Relaxed structures: F-43m GaSb(110) on R-3m Sr2NBr(10-14)

4 cells of GaSb(110) on 3 of Sr2NBr(10-14), with [1-10] along [20-2-1]; the film is strained by −0.7% and −3.7% in the plane and +1.8% along its normal. The learned potential PET-MAD placed the film on the substrate, for up to three pairs of terminations. DFT then relaxed up to 6 Å on each side of the interface, with the rest of the substrate held and the rest of the film rigid, and the same atoms of each slab alone.

The interface (21 Br, 44 Ga, 21 N, 44 Sb and 42 Sr atoms), relaxed in r2SCAN+rVV10:
172
Lattice="0 8.5768 0 -11.7692 0 0 0 0 57.6" pbc="T T F"
Br -7.851 2.003 7.292
Br -3.928 2.003 7.292
Br -0.005 2.003 7.292
Sr -9.806 4.688 7.316
Sr -5.883 4.688 7.316
Sr -1.96 4.688 7.316
N -7.849 6.227 7.726
N -3.926 6.227 7.726
N -0.003 6.227 7.726
Sr -9.811 8.01 7.762
Sr -5.888 8.01 7.762
Sr -1.965 8.01 7.762
Sr -7.85 6.427 10.197
Sr -3.927 6.427 10.197
Sr -0.004 6.427 10.197
Br -9.809 3.846 10.375
Br -5.886 3.846 10.375
Br -1.963 3.846 10.375
N -9.811 8.18 10.387
N -5.888 8.18 10.387
N -1.964 8.18 10.387
Sr -11.768 1.31 10.603
Sr -7.845 1.31 10.603
Sr -3.922 1.31 10.603
Sr -9.808 8.246 13.009
Sr -5.885 8.246 13.009
Sr -1.962 8.246 13.009
N -7.846 1.399 13.267
N -3.923 1.399 13.267
N 0 1.399 13.267
Br -7.846 5.688 13.267
Br -3.923 5.688 13.267
Br 0 5.688 13.267
Sr -9.808 3.128 13.525
Sr -5.885 3.128 13.525
Sr -1.962 3.128 13.525
Sr -7.846 1.464 15.894
Sr -3.923 1.464 15.894
Sr 0 1.464 15.894
N -9.808 3.193 16.152
N -5.885 3.193 16.152
N -1.962 3.193 16.152
Br -9.808 7.482 16.152
Br -5.885 7.482 16.152
Br -1.962 7.482 16.152
Sr -7.846 4.923 16.41
Sr -3.923 4.923 16.41
Sr 0 4.923 16.41
Sr -9.808 3.259 18.779
Sr -5.885 3.259 18.779
Sr -1.962 3.259 18.779
Br -7.846 0.7 19.037
Br -3.923 0.7 19.037
Br 0 0.7 19.037
N -7.846 4.988 19.037
N -3.923 4.988 19.037
N 0 4.988 19.037
Sr -9.808 6.717 19.295
Sr -5.885 6.717 19.295
Sr -1.962 6.717 19.295
Sr -11.75 5.057 21.681
Sr -7.843 5.066 21.668
Sr -3.936 5.06 21.711
Br -9.817 2.511 21.876
Br -1.981 2.488 21.895
N -9.813 6.756 21.882
Br -5.853 2.477 21.969
N -5.841 6.807 21.953
N -2 6.806 21.967
Sr -11.747 8.508 22.067
Sr -7.821 8.531 22.081
Sr -3.961 8.477 22.235
N -11.753 0.13 24.511
N -7.821 0.132 24.504
Sr -1.804 6.848 24.575
Sr -9.777 6.957 24.555
Br -7.875 4.326 24.689
Sr -6.034 6.875 24.669
Br -3.988 4.328 24.807
Sr -9.778 1.69 24.932
Sr -1.748 1.832 24.897
Br -11.666 4.36 24.88
N -3.99 0.047 25.061
Sr -6.117 1.757 25.222
Ga -3.677 8.532 26.901
Sb -2.495 6.338 27.829
Sb -8.479 6.501 27.824
Sb -2.633 2.212 27.947
Sb -8.48 2.214 27.963
Ga -9.855 0.042 28.479
Ga -4.011 4.343 28.475
Ga -9.812 4.386 28.585
Sb -5.522 0.013 29.937
Ga -1.48 6.504 30.246
Ga -7.236 6.634 30.239
Sb -11.687 0.03 30.315
Ga -7.161 2.019 30.304
Ga -1.464 2.14 30.288
Sb -11.746 4.328 30.32
Sb -5.878 4.346 30.286
Ga -4.464 0.032 32.364
Sb -8.714 2.174 32.438
Sb -8.716 6.473 32.429
Ga -10.209 0.033 32.503
Sb -2.903 2.151 32.48
Ga -10.217 4.325 32.475
Ga -4.346 4.335 32.46
Sb -2.889 6.505 32.466
Sb -11.693 0.037 34.653
Sb -5.808 0.037 34.653
Ga -7.301 2.183 34.653
Ga -1.417 2.183 34.653
Sb -11.693 4.326 34.653
Sb -5.808 4.326 34.653
Ga -7.301 6.471 34.653
Ga -1.417 6.471 34.653
Ga -10.243 0.038 36.851
Ga -4.359 0.038 36.851
Sb -8.75 2.182 36.851
Sb -2.866 2.182 36.851
Ga -10.243 4.327 36.851
Ga -4.359 4.327 36.851
Sb -8.75 6.47 36.851
Sb -2.866 6.47 36.851
Sb -11.693 0.037 39.049
Sb -5.808 0.037 39.049
Ga -7.301 2.183 39.049
Ga -1.417 2.183 39.049
Sb -11.693 4.326 39.049
Sb -5.808 4.326 39.049
Ga -7.301 6.471 39.049
Ga -1.417 6.471 39.049
Ga -10.243 0.038 41.247
Ga -4.359 0.038 41.247
Sb -8.75 2.182 41.247
Sb -2.866 2.182 41.247
Ga -10.243 4.327 41.247
Ga -4.359 4.327 41.247
Sb -8.75 6.47 41.247
Sb -2.866 6.47 41.247
Sb -11.693 0.037 43.445
Sb -5.808 0.037 43.445
Ga -7.301 2.183 43.445
Ga -1.417 2.183 43.445
Sb -11.693 4.326 43.445
Sb -5.808 4.326 43.445
Ga -7.301 6.471 43.445
Ga -1.417 6.471 43.445
Ga -10.227 0.044 45.62
Ga -4.343 0.044 45.62
Ga -10.227 4.332 45.62
Ga -4.343 4.332 45.62
Sb -8.726 2.188 45.666
Sb -2.842 2.188 45.666
Sb -8.726 6.476 45.666
Sb -2.842 6.476 45.666
Sb -11.703 0.051 47.792
Sb -5.818 0.051 47.792
Sb -11.703 4.339 47.792
Sb -5.818 4.339 47.792
Ga -7.333 2.196 47.944
Ga -1.448 2.196 47.944
Ga -7.333 6.484 47.944
Ga -1.448 6.484 47.944
Ga -9.782 0.043 49.55
Ga -3.897 0.043 49.55
Ga -9.782 4.331 49.55
Ga -3.897 4.331 49.55
Sb -8.514 2.187 50.335
Sb -2.629 2.187 50.335
Sb -8.514 6.476 50.335
Sb -2.629 6.476 50.335

The strained slab of F-43m GaSb(110) alone (44 Ga and 44 Sb atoms), relaxed in r2SCAN+rVV10:
88
Lattice="0 8.5768 0 -11.7692 0 0 0 0 35.84" pbc="T T F"
Sb -8.484 2.172 6.617
Sb -2.6 2.173 6.617
Sb -8.485 6.461 6.617
Sb -2.6 6.461 6.616
Ga -9.76 0.028 7.404
Ga -3.875 0.029 7.404
Ga -9.76 4.317 7.404
Ga -3.875 4.317 7.404
Ga -7.315 2.174 9.02
Ga -1.431 2.174 9.02
Ga -7.315 6.463 9.02
Ga -1.431 6.463 9.02
Sb -11.678 0.03 9.168
Sb -5.793 0.03 9.168
Sb -11.678 4.319 9.168
Sb -5.793 4.319 9.168
Sb -8.704 2.172 11.293
Sb -2.819 2.172 11.294
Sb -8.704 6.46 11.293
Sb -2.819 6.46 11.294
Ga -10.206 0.028 11.355
Ga -4.322 0.028 11.355
Ga -10.207 4.316 11.355
Ga -4.322 4.316 11.355
Sb -11.672 0.024 13.525
Sb -5.787 0.024 13.525
Ga -7.281 2.169 13.525
Ga -1.396 2.169 13.525
Sb -11.672 4.312 13.525
Sb -5.787 4.312 13.525
Ga -7.281 6.458 13.525
Ga -1.396 6.458 13.525
Ga -10.223 0.025 15.723
Ga -4.338 0.025 15.723
Sb -8.73 2.168 15.723
Sb -2.845 2.168 15.723
Ga -10.223 4.313 15.723
Ga -4.338 4.313 15.723
Sb -8.73 6.457 15.723
Sb -2.845 6.457 15.723
Sb -11.672 0.024 17.921
Sb -5.787 0.024 17.921
Ga -7.281 2.169 17.921
Ga -1.396 2.169 17.921
Sb -11.672 4.312 17.921
Sb -5.787 4.312 17.921
Ga -7.281 6.458 17.921
Ga -1.396 6.458 17.921
Ga -10.223 0.025 20.119
Ga -4.338 0.025 20.119
Sb -8.73 2.168 20.119
Sb -2.845 2.168 20.119
Ga -10.223 4.313 20.119
Ga -4.338 4.313 20.119
Sb -8.73 6.457 20.119
Sb -2.845 6.457 20.119
Sb -11.672 0.024 22.317
Sb -5.787 0.024 22.317
Ga -7.281 2.169 22.317
Ga -1.396 2.169 22.317
Sb -11.672 4.312 22.317
Sb -5.787 4.312 22.317
Ga -7.281 6.458 22.317
Ga -1.396 6.458 22.317
Ga -10.207 0.03 24.492
Ga -4.322 0.03 24.492
Sb -8.706 2.174 24.538
Sb -2.821 2.174 24.538
Ga -10.207 4.319 24.492
Ga -4.322 4.319 24.492
Sb -8.706 6.463 24.538
Sb -2.821 6.463 24.538
Sb -11.682 0.037 26.664
Sb -5.798 0.037 26.664
Sb -11.682 4.325 26.664
Sb -5.798 4.325 26.664
Ga -7.312 2.183 26.816
Ga -1.428 2.183 26.816
Ga -7.312 6.471 26.816
Ga -1.428 6.471 26.816
Ga -9.761 0.029 28.422
Ga -3.877 0.029 28.422
Ga -9.761 4.318 28.422
Ga -3.877 4.318 28.422
Sb -8.493 2.174 29.207
Sb -2.608 2.174 29.207
Sb -8.493 6.462 29.207
Sb -2.608 6.462 29.207
